Relaxed crystal structures

Sc2SiS (Cmcm), relaxed in r2SCAN+rVV10:
{"group": "Cmcm", "cell": {"a": 3.799, "b": 20.286, "c": 3.688}, "sites": [["Sc", "4c", 0, 0.0665, 0.25], ["Sc", "4c", 0, 0.3226, 0.25], ["Si", "4c", 0, 0.4586, 0.25], ["S", "4c", 0, 0.1919, 0.25]]}

Sc2SiS (I41/amd), relaxed in r2SCAN+rVV10:
{"group": "I4_1/amd", "origin": 1, "cell": {"a": 5.338, "c": 10.672}, "sites": [["Si", "4a", 0, 0, 0], ["S", "4b", 0, 0, 0.5], ["Sc", "8e", 0, 0, 0.2515]]}

Sc2SiS (R-3m), relaxed in r2SCAN+rVV10:
{"group": "R-3m", "cell": {"a": 3.733, "c": 18.911}, "sites": [["Si", "3a", 0, 0, 0], ["S", "3b", 0, 0, 0.5], ["Sc", "6c", 0, 0, 0.2499]]}

ZnSiN2 (Pna21), relaxed in r2SCAN+rVV10:
{"group": "Pna2_1", "cell": {"a": 5.224, "b": 6.241, "c": 5.014}, "sites": [["Zn", "4a", 0.0834, 0.1245, 0], ["Si", "4a", 0.0729, 0.6251, 0.0008], ["N", "4a", 0.0558, 0.5991, 0.3469], ["N", "4a", 0.1073, 0.1516, 0.405]]}

Sc2SiSe (Cmcm), relaxed in r2SCAN+rVV10:
{"group": "Cmcm", "cell": {"a": 3.871, "b": 20.962, "c": 3.746}, "sites": [["Sc", "4c", 0, 0.0636, 0.25], ["Sc", "4c", 0, 0.3302, 0.25], ["Si", "4c", 0, 0.4599, 0.25], ["Se", "4c", 0, 0.1922, 0.25]]}

Sc2SiSe (I41/amd), relaxed in r2SCAN+rVV10:
{"group": "I4_1/amd", "origin": 1, "cell": {"a": 5.45, "c": 10.954}, "sites": [["Si", "4a", 0, 0, 0], ["Se", "4b", 0, 0, 0.5], ["Sc", "8e", 0, 0, 0.2454]]}

Y2SiTe (I41/amd), relaxed in r2SCAN+rVV10:
{"group": "I4_1/amd", "origin": 1, "cell": {"a": 6.007, "c": 12.065}, "sites": [["Si", "4a", 0, 0, 0], ["Te", "4b", 0, 0, 0.5], ["Y", "8e", 0, 0, 0.2366]]}
